Relaxed crystal structures

TlHCO2 (Pnna), relaxed in r2SCAN:
{"group": "Pnna", "cell": {"a": 6.76, "b": 7.926, "c": 5.814}, "sites": [["Tl", "4c", 0.25, 0, 0.2364], ["H", "4d", 0.6659, 0.25, 0.25], ["C", "4d", 0.8296, 0.25, 0.25], ["O", "8e", 0.0842, 0.6702, 0.592]]}

K3MoO4(OH) (Cc), relaxed in r2SCAN:
{"group": "Ia", "cell": {"a": 7.443, "b": 7.311, "c": 12.267, "beta": 89.87}, "sites": [["K", "4a", 0, 0.7364, 0.25], ["K", "4a", 0.1773, 0.4381, -0.0264], ["K", "4a", 0.8092, 0.0724, -0.0409], ["Mo", "4a", -0.0081, 0.2269, 0.2145], ["O", "4a", 0.1408, 0.3708, 0.2879], ["O", "4a", 0.8593, 0.1121, 0.313], ["O", "4a", 0.109, 0.0684, 0.1312], ["O", "4a", 0.8554, 0.3603, 0.1278], ["O", "4a", -0.0133, 0.7539, -0.0374], ["H", "4a", 0.0098, 0.8042, 0.0335]]}

Rb3MoO4(OH) (Cc), relaxed in r2SCAN:
{"group": "Ia", "cell": {"a": 7.922, "b": 7.637, "c": 12.422, "beta": 89.78}, "sites": [["Rb", "4a", 0, 0.729, 0.25], ["Rb", "4a", 0.183, 0.4341, -0.014], ["Rb", "4a", 0.8127, 0.0746, -0.0356], ["Mo", "4a", -0.0067, 0.2203, 0.2242], ["O", "4a", 0.1375, 0.3538, 0.2962], ["O", "4a", 0.8726, 0.1028, 0.32], ["O", "4a", 0.0978, 0.074, 0.1352], ["O", "4a", 0.8597, 0.3558, 0.1468], ["O", "4a", -0.0067, 0.7539, -0.0217], ["H", "4a", 0.0169, 0.8262, 0.0398]]}

K3MoO4(OH) (Cc), relaxed in r2SCAN:
{"group": "Cc", "cell": {"a": 13.395, "b": 7.959, "c": 7.239, "beta": 117.98}, "sites": [["K", "4a", 0, 0.0059, 0], ["K", "4a", 0.0181, 0.4475, 0.4436], ["K", "4a", 0.2345, 0.2371, 0.8874], ["Mo", "4a", 0.2651, 0.2475, 0.4144], ["O", "4a", 0.0072, 0.2533, 0.7399], ["O", "4a", 0.1474, 0.1853, 0.446], ["O", "4a", 0.2311, 0.4309, 0.2575], ["O", "4a", 0.3005, 0.0866, 0.2853], ["O", "4a", 0.3824, 0.2887, 0.6603], ["H", "4a", 0.4387, 0.2165, 0.2444]]}

K2H2TeO5 (C2/m), relaxed in r2SCAN:
{"group": "C2/m", "cell": {"a": 9.704, "b": 10.467, "c": 7.214, "beta": 128.48}, "sites": [["K", "4h", 0, 0.3369, 0.5], ["K", "4i", 0.7904, 0, 0.3822], ["Te", "4g", 0, 0.1511, 0], ["O", "4i", 0.1603, 0, 0.1806], ["O", "8j", 0.1841, 0.2641, 0.1905], ["O", "8j", 0.0506, 0.141, 0.7739], ["H", "8j", 0.1673, 0.179, 0.8434]]}

K2H2TeO5 (P-1), relaxed in r2SCAN:
{"group": "P-1", "cell": {"a": 6.636, "b": 7.009, "c": 7.449, "alpha": 117.69, "beta": 94.43, "gamma": 108.83}, "sites": [["K", "2i", 0.1773, 0.318, 0.0213], ["K", "2i", 0.2544, 0.4517, 0.6141], ["H", "2i", 0.1407, 0.9174, 0.5024], ["H", "2i", 0.3064, 0.8914, 0.8588], ["Te", "2i", 0.3918, 0.9742, 0.2895], ["O", "2i", 0.1036, 0.8649, 0.3537], ["O", "2i", 0.2727, 0.7264, 0.0132], ["O", "2i", 0.2995, 0.9183, 0.7403], ["O", "2i", 0.3373, 0.2008, 0.2605], ["O", "2i", 0.4838, 0.793, 0.3935]]}

Rb2H2TeO5 (P-1), relaxed in r2SCAN:
{"group": "P-1", "cell": {"a": 7.193, "b": 7.26, "c": 7.411, "alpha": 118.39, "beta": 92.01, "gamma": 111.26}, "sites": [["Rb", "2i", 0.1112, 0.2893, 0.0403], ["Rb", "2i", 0.2739, 0.454, 0.6154], ["H", "2i", 0.1704, 0.9224, 0.5212], ["H", "2i", 0.3452, 0.0238, 0.9251], ["Te", "2i", 0.3933, 0.9457, 0.2809], ["O", "2i", 0.1302, 0.8732, 0.373], ["O", "2i", 0.275, 0.6727, 0.0243], ["O", "2i", 0.3246, 0.9674, 0.7718], ["O", "2i", 0.3354, 0.1336, 0.2054], ["O", "2i", 0.4691, 0.7925, 0.4206]]}

K2H2TeO5 (P-1), relaxed in PBEsol:
{"group": "P-1", "cell": {"a": 7.471, "b": 6.963, "c": 7.236, "alpha": 112.55, "beta": 97.71, "gamma": 115}, "sites": [["K", "2i", 0.1191, 0.3568, 0.094], ["K", "2i", 0.2876, 0.4062, 0.6481], ["H", "2i", 0.1716, 0.8217, 0.4738], ["H", "2i", 0.3122, 0.8287, 0.8415], ["Te", "2i", 0.3948, 0.993, 0.2931], ["O", "2i", 0.1216, 0.819, 0.3371], ["O", "2i", 0.2822, 0.7457, 0.0081], ["O", "2i", 0.3125, 0.834, 0.6995], ["O", "2i", 0.3222, 0.204, 0.2592], ["O", "2i", 0.4787, 0.7963, 0.3861]]}

K2H2TeO5 (P-1), relaxed in PBEsol:
{"group": "P-1", "cell": {"a": 7.729, "b": 7.101, "c": 7.243, "alpha": 122.48, "beta": 103.87, "gamma": 99.01}, "sites": [["K", "2i", 0.1372, 0.3108, -0.0039], ["K", "2i", 0.3148, 0.4896, 0.6175], ["H", "2i", 0.2276, 1.0179, 0.5393], ["H", "2i", 0.3902, 0.0977, 0.9586], ["Te", "2i", 0.3797, 0.945, 0.2586], ["O", "2i", 0.1788, 1.0093, 0.3936], ["O", "2i", 0.2052, 0.6689, -0.0282], ["O", "2i", 0.3914, 1.0963, 0.8154], ["O", "2i", 0.3638, 0.1637, 0.1908], ["O", "2i", 0.4334, 0.779, 0.4066]]}

K2H2TeO5 (P-1), relaxed in r2SCAN:
{"group": "P-1", "cell": {"a": 7.53, "b": 7.073, "c": 7.327, "alpha": 122.14, "beta": 101.6, "gamma": 100.78}, "sites": [["K", "2i", 0.1424, 0.3139, 0.0083], ["K", "2i", 0.3003, 0.4889, 0.6106], ["H", "2i", 0.202, -0.0062, 0.5246], ["H", "2i", 0.3857, 0.0841, 0.9489], ["Te", "2i", 0.3836, 0.9534, 0.2684], ["O", "2i", 0.167, -0.0054, 0.3896], ["O", "2i", 0.2201, 0.6768, -0.0138], ["O", "2i", 0.3742, 0.0574, 0.7983], ["O", "2i", 0.3623, 0.1739, 0.2079], ["O", "2i", 0.4373, 0.7793, 0.4038]]}
